Relaxed structures from a DFT study of Al(CH3O)Cl adsorbed on Al-terminated Al3Ta(110)

They can include metastable forms and reference structures, such as a clean host or a free molecule. Learned potentials proposed many of the starting structures, and made any amorphous part.

A slab (Al67CClH3OTa18), relaxed in rev-vdW-DF2 with the first 48 atoms held:
91
Lattice="10.8783 0 0 -2.7196 12.8247 0 0 0 25" pbc="T T F"
Al 1.36 2.138 6
Al 4.079 2.138 6
Al 6.799 2.138 6
Al 9.518 2.138 6
Al -1.36 6.412 6
Al 1.36 6.412 6
Al 4.079 6.412 6
Al 6.799 6.412 6
Al -1.36 10.687 6
Al 1.36 10.687 6
Al 4.079 10.687 6
Al 6.799 10.687 6
Al 0 0 7.36
Ta 2.72 0 7.36
Al 5.439 0 7.36
Ta 8.159 0 7.36
Ta 0 4.275 7.36
Al 2.72 4.275 7.36
Ta 5.439 4.275 7.36
Al 8.159 4.275 7.36
Al 0 8.55 7.36
Ta 2.72 8.55 7.36
Al 5.439 8.55 7.36
Ta 8.159 8.55 7.36
Al 1.36 2.138 8.72
Al 4.079 2.138 8.72
Al 6.799 2.138 8.72
Al 9.518 2.138 8.72
Al -1.36 6.412 8.72
Al 1.36 6.412 8.72
Al 4.079 6.412 8.72
Al 6.799 6.412 8.72
Al -1.36 10.687 8.72
Al 1.36 10.687 8.72
Al 4.079 10.687 8.72
Al 6.799 10.687 8.72
Ta 0 0 10.079
Al 2.72 0 10.079
Ta 5.439 0 10.079
Al 8.159 0 10.079
Al 0 4.275 10.079
Ta 2.72 4.275 10.079
Al 5.439 4.275 10.079
Ta 8.159 4.275 10.079
Ta 0 8.55 10.079
Al 2.72 8.55 10.079
Ta 5.439 8.55 10.079
Al 8.159 8.55 10.079
Al 1.356 2.143 11.397
Al 4.078 2.134 11.414
Al 6.798 2.138 11.417
Al 9.514 2.142 11.415
Al -1.36 6.41 11.413
Al 1.359 6.415 11.417
Al 4.083 6.412 11.414
Al 6.8 6.408 11.411
Al -1.357 10.69 11.386
Al 1.359 10.684 11.431
Al 4.076 10.683 11.399
Al 6.797 10.686 11.411
Ta 8.153 0.002 12.782
Ta -0.005 4.28 12.787
Ta 5.44 4.279 12.785
Ta 8.163 8.543 12.784
Ta 2.73 8.559 12.791
Ta -0.016 12.818 12.826
Al 10.849 0.018 12.973
Al 2.718 4.292 13.021
Al 8.155 4.276 13.011
Al 5.45 8.537 12.995
Al 0.011 8.558 13.021
Al 2.723 12.794 12.976
Al 1.327 2.178 14.024
Al 4.105 2.181 14.047
Al -1.416 10.659 13.983
Al 4.129 10.666 14.015
Al 6.799 2.133 14.061
Al 9.501 2.144 14.056
Al -1.356 6.414 14.053
Al 1.363 6.421 14.06
Al 4.078 6.42 14.054
Al 6.799 6.41 14.052
Al 6.795 10.686 14.053
Al 1.438 10.622 14.159
Al 0.116 12.703 15.455
O 1.16 11.273 15.939
H 2.889 11.257 17.11
C 1.846 10.908 17.153
Cl 2.061 0.695 17.28
H 1.831 9.814 17.259
H 1.333 11.374 18.004

A slab (Al67CClH3OTa18), relaxed in rev-vdW-DF2 with the first 48 atoms held:
91
Lattice="10.8783 0 0 -2.7196 12.8247 0 0 0 25" pbc="T T F"
Al 1.36 2.138 6
Al 4.079 2.138 6
Al 6.799 2.138 6
Al 9.518 2.138 6
Al -1.36 6.412 6
Al 1.36 6.412 6
Al 4.079 6.412 6
Al 6.799 6.412 6
Al -1.36 10.687 6
Al 1.36 10.687 6
Al 4.079 10.687 6
Al 6.799 10.687 6
Al 0 0 7.36
Ta 2.72 0 7.36
Al 5.439 0 7.36
Ta 8.159 0 7.36
Ta 0 4.275 7.36
Al 2.72 4.275 7.36
Ta 5.439 4.275 7.36
Al 8.159 4.275 7.36
Al 0 8.55 7.36
Ta 2.72 8.55 7.36
Al 5.439 8.55 7.36
Ta 8.159 8.55 7.36
Al 1.36 2.138 8.72
Al 4.079 2.138 8.72
Al 6.799 2.138 8.72
Al 9.518 2.138 8.72
Al -1.36 6.412 8.72
Al 1.36 6.412 8.72
Al 4.079 6.412 8.72
Al 6.799 6.412 8.72
Al -1.36 10.687 8.72
Al 1.36 10.687 8.72
Al 4.079 10.687 8.72
Al 6.799 10.687 8.72
Ta 0 0 10.079
Al 2.72 0 10.079
Ta 5.439 0 10.079
Al 8.159 0 10.079
Al 0 4.275 10.079
Ta 2.72 4.275 10.079
Al 5.439 4.275 10.079
Ta 8.159 4.275 10.079
Ta 0 8.55 10.079
Al 2.72 8.55 10.079
Ta 5.439 8.55 10.079
Al 8.159 8.55 10.079
Al 1.361 2.135 11.386
Al 4.078 2.141 11.432
Al 6.797 2.142 11.399
Al 9.518 2.138 11.412
Al -1.36 6.414 11.411
Al 1.362 6.414 11.417
Al 4.08 6.412 11.416
Al 6.8 6.414 11.412
Al -1.362 10.682 11.398
Al 1.359 10.692 11.415
Al 4.077 10.686 11.417
Al 6.794 10.683 11.414
Ta 2.704 0.009 12.825
Ta 0.003 4.278 12.781
Ta 5.45 4.271 12.793
Ta 2.72 8.548 12.786
Ta 8.154 8.543 12.787
Ta 5.432 12.822 12.782
Al 5.443 0.033 12.974
Al 2.728 4.267 13.02
Al 8.171 4.287 12.996
Al -0.001 8.535 13.018
Al 5.434 8.546 13.014
Al 8.129 12.805 12.973
Al 1.302 2.163 13.983
Al 6.847 2.16 14.016
Al -1.395 10.645 14.025
Al 1.383 10.646 14.049
Al 9.512 2.138 14.053
Al -1.358 6.413 14.055
Al 1.364 6.41 14.057
Al 4.08 6.406 14.058
Al 6.796 6.406 14.05
Al 4.081 10.692 14.06
Al 6.782 10.68 14.057
Al 4.158 2.205 14.159
Al 2.829 0.126 15.457
O 3.87 1.558 15.939
H 5.58 1.585 17.139
C 4.537 1.938 17.159
H 4.525 3.033 17.249
Cl -0.671 12.136 17.28
H 4.009 1.486 18.008

A slab (Al67CClH3OTa18), relaxed in rev-vdW-DF2 with the first 48 atoms held:
91
Lattice="10.8783 0 0 -2.7196 12.8247 0 0 0 25" pbc="T T F"
Al 1.36 2.138 6
Al 4.079 2.138 6
Al 6.799 2.138 6
Al 9.518 2.138 6
Al -1.36 6.412 6
Al 1.36 6.412 6
Al 4.079 6.412 6
Al 6.799 6.412 6
Al -1.36 10.687 6
Al 1.36 10.687 6
Al 4.079 10.687 6
Al 6.799 10.687 6
Al 0 0 7.36
Ta 2.72 0 7.36
Al 5.439 0 7.36
Ta 8.159 0 7.36
Ta 0 4.275 7.36
Al 2.72 4.275 7.36
Ta 5.439 4.275 7.36
Al 8.159 4.275 7.36
Al 0 8.55 7.36
Ta 2.72 8.55 7.36
Al 5.439 8.55 7.36
Ta 8.159 8.55 7.36
Al 1.36 2.138 8.72
Al 4.079 2.138 8.72
Al 6.799 2.138 8.72
Al 9.518 2.138 8.72
Al -1.36 6.412 8.72
Al 1.36 6.412 8.72
Al 4.079 6.412 8.72
Al 6.799 6.412 8.72
Al -1.36 10.687 8.72
Al 1.36 10.687 8.72
Al 4.079 10.687 8.72
Al 6.799 10.687 8.72
Ta 0 0 10.079
Al 2.72 0 10.079
Ta 5.439 0 10.079
Al 8.159 0 10.079
Al 0 4.275 10.079
Ta 2.72 4.275 10.079
Al 5.439 4.275 10.079
Ta 8.159 4.275 10.079
Ta 0 8.55 10.079
Al 2.72 8.55 10.079
Ta 5.439 8.55 10.079
Al 8.159 8.55 10.079
Al 1.363 2.137 11.414
Al 4.08 2.133 11.411
Al 6.799 2.135 11.413
Al 9.517 2.14 11.417
Al -1.36 6.409 11.431
Al 1.357 6.408 11.399
Al 4.077 6.411 11.411
Al 6.802 6.415 11.386
Al -1.362 10.684 11.414
Al 1.358 10.688 11.417
Al 4.075 10.692 11.415
Al 6.795 10.693 11.397
Ta 2.72 0.004 12.785
Ta 8.154 0.004 12.787
Ta 0.01 4.284 12.791
Ta 5.442 4.267 12.784
Ta 8.143 8.542 12.826
Ta 2.713 8.551 12.782
Al -0.002 0.017 13.021
Al 5.436 0.001 13.011
Al 2.73 4.263 12.995
Al 8.169 4.283 13.02
Al 0.004 8.519 12.977
Al 5.409 8.568 12.973
Al 1.408 6.391 14.016
Al 6.741 6.384 13.981
Al -1.334 10.731 14.047
Al 6.766 10.728 14.024
Al 1.358 2.145 14.054
Al 4.079 2.135 14.052
Al 6.803 2.139 14.053
Al 9.522 2.146 14.06
Al 4.074 6.411 14.053
Al 1.359 10.683 14.061
Al 4.061 10.694 14.056
Al -1.283 6.347 14.159
Al 8.272 8.426 15.457
O 9.309 6.991 15.94
H 0.134 6.825 17.135
C -0.938 6.579 17.168
H -1.06 5.493 17.288
Cl 7.501 9.247 17.281
H -1.414 7.105 18.006

A slab (Al67CClH3OTa18), relaxed in rev-vdW-DF2 with the first 48 atoms held:
91
Lattice="10.8783 0 0 -2.7196 12.8247 0 0 0 25" pbc="T T F"
Al 1.36 2.138 6
Al 4.079 2.138 6
Al 6.799 2.138 6
Al 9.518 2.138 6
Al -1.36 6.412 6
Al 1.36 6.412 6
Al 4.079 6.412 6
Al 6.799 6.412 6
Al -1.36 10.687 6
Al 1.36 10.687 6
Al 4.079 10.687 6
Al 6.799 10.687 6
Al 0 0 7.36
Ta 2.72 0 7.36
Al 5.439 0 7.36
Ta 8.159 0 7.36
Ta 0 4.275 7.36
Al 2.72 4.275 7.36
Ta 5.439 4.275 7.36
Al 8.159 4.275 7.36
Al 0 8.55 7.36
Ta 2.72 8.55 7.36
Al 5.439 8.55 7.36
Ta 8.159 8.55 7.36
Al 1.36 2.138 8.72
Al 4.079 2.138 8.72
Al 6.799 2.138 8.72
Al 9.518 2.138 8.72
Al -1.36 6.412 8.72
Al 1.36 6.412 8.72
Al 4.079 6.412 8.72
Al 6.799 6.412 8.72
Al -1.36 10.687 8.72
Al 1.36 10.687 8.72
Al 4.079 10.687 8.72
Al 6.799 10.687 8.72
Ta 0 0 10.079
Al 2.72 0 10.079
Ta 5.439 0 10.079
Al 8.159 0 10.079
Al 0 4.275 10.079
Ta 2.72 4.275 10.079
Al 5.439 4.275 10.079
Ta 8.159 4.275 10.079
Ta 0 8.55 10.079
Al 2.72 8.55 10.079
Ta 5.439 8.55 10.079
Al 8.159 8.55 10.079
Al 1.359 2.138 11.417
Al 4.075 2.142 11.415
Al 6.796 2.143 11.397
Al 9.517 2.134 11.414
Al -1.356 6.412 11.414
Al 1.361 6.408 11.411
Al 4.079 6.409 11.413
Al 6.798 6.415 11.417
Al -1.363 10.683 11.399
Al 1.358 10.686 11.411
Al 4.082 10.69 11.386
Al 6.799 10.684 11.431
Ta 2.714 0.001 12.782
Ta 0 4.279 12.785
Ta 5.434 4.279 12.787
Ta 2.722 8.542 12.784
Ta 8.169 8.559 12.791
Ta 5.424 12.817 12.826
Al 5.41 0.018 12.973
Al 2.716 4.276 13.012
Al 8.157 4.292 13.021
Al 0.01 8.537 12.995
Al 5.449 8.557 13.02
Al 8.163 12.794 12.974
Al 6.766 2.178 14.024
Al 9.544 2.181 14.048
Al -1.31 10.666 14.015
Al 4.022 10.659 13.982
Al 1.359 2.132 14.062
Al 4.061 2.144 14.057
Al -1.362 6.42 14.055
Al 1.359 6.409 14.052
Al 4.083 6.413 14.053
Al 6.802 6.42 14.059
Al 1.354 10.686 14.053
Al 6.875 10.623 14.156
Al 5.554 12.701 15.456
O 6.597 11.27 15.938
H 8.299 11.203 17.145
H 7.211 9.778 17.249
C 7.25 10.873 17.161
Cl 7.492 0.691 17.279
H 6.728 11.335 18.008
